Relaxed surfaces of RbBaSb (P63/mmc)

Miller indices refer to the conventional cell with roughly a = 6.1 Å, c = 7.8 Å. A slab's termination, or an adsorbate's site, needn't be the most stable one. Unless it was free, the lattice is the bulk crystal's, which may come from another functional.

A (0001) slab (8 Ba, 8 Rb and 8 Sb atoms), relaxed in r2SCAN:
24
Lattice="6.1119 0 0 0 10.5862 0 0 0 30.9562" pbc="T T F"
Rb 0 10.399 7.72
Sb 3.056 1.643 9.752
Ba 0 3.597 9.944
Sb 0 7.14 9.953
Ba 3.056 8.745 10.226
Rb 3.056 5.224 11.373
Rb 0 0.047 11.672
Sb 0 3.512 13.548
Ba 3.056 1.764 13.612
Ba 0 7.056 13.591
Sb 3.056 8.846 13.698
Rb 3.056 5.312 15.398
Rb 0 10.567 15.558
Ba 0 3.529 17.345
Sb 0 7.033 17.258
Sb 3.056 1.781 17.409
Ba 3.056 8.824 17.365
Rb 3.056 5.246 19.284
Rb 0 0.069 19.583
Ba 0 7.135 20.73
Ba 3.056 1.696 21.012
Sb 3.056 8.739 21.003
Sb 0 3.65 21.204
Rb 3.056 5.48 23.236

A (0001) slab (4 Ba, 4 Rb and 4 Sb atoms), relaxed in r2SCAN with the first 6 atoms held:
12
Lattice="6.1119 0 0 -3.056 5.2931 0 0 0 29.0742" pbc="T T F"
Sb 3.056 1.764 11.714
Ba 0 3.529 11.714
Rb 0 0 13.596
Ba 3.056 1.764 15.478
Sb 0 3.529 15.478
Rb 0 0 17.36
Ba 3.056 1.764 7.996
Sb 0 3.529 8.23
Rb 0 0 9.555
Ba 0 3.529 18.951
Sb 3.056 1.764 19.467
Rb 0 0 21.584

A (10-10) slab (6 Ba, 6 Rb and 6 Sb atoms), relaxed in r2SCAN:
18
Lattice="6.1119 0 0 0 7.5281 0 0 0 31.7793" pbc="T T F"
Rb 0 5.426 7.567
Sb 3.056 5.436 9.576
Ba 3.056 1.673 9.753
Ba 0 5.441 11.376
Sb 0 1.675 11.502
Rb 3.056 3.578 13.281
Rb 3.056 7.302 13.283
Ba 0 1.678 15.009
Sb 0 5.441 14.983
Sb 3.056 1.677 16.797
Ba 3.056 5.442 16.771
Rb 0 3.538 18.496
Rb 0 7.342 18.498
Sb 3.056 5.439 20.277
Ba 3.056 1.676 20.403
Ba 0 5.437 22.026
Sb 0 1.672 22.203
Rb 3.056 1.662 24.212

A (10-12) slab (10 Ba, 10 Rb and 10 Sb atoms), relaxed in r2SCAN:
30
Lattice="6.1119 0 0 0 12.99 0 0 0 29.1926" pbc="T T F"
Rb 0 3.898 7.106
Rb 3.056 10.997 8.024
Sb 3.056 1.651 8.123
Ba 0 8.29 8.324
Sb 3.056 6.996 8.926
Ba 0 0.703 9.321
Ba 3.056 3.959 10.759
Sb 0 10.524 10.871
Rb 0 6.271 11.498
Rb 3.056 12.926 11.563
Ba 3.056 9.057 11.991
Sb 0 2.604 12.166
Sb 3.056 6.23 14.088
Ba 0 12.709 14.144
Rb 3.056 2.231 14.596
Rb 0 8.726 14.596
Ba 0 4.742 15.048
Sb 3.056 11.221 15.105
Sb 0 1.857 17.026
Ba 3.056 8.395 17.202
Rb 3.056 4.525 17.63
Rb 0 11.18 17.694
Sb 0 6.927 18.322
Ba 3.056 0.502 18.434
Ba 0 3.758 19.872
Sb 3.056 10.456 20.267
Ba 0 9.161 20.868
Sb 3.056 2.81 21.069
Rb 3.056 6.454 21.168
Rb 0 0.563 22.087
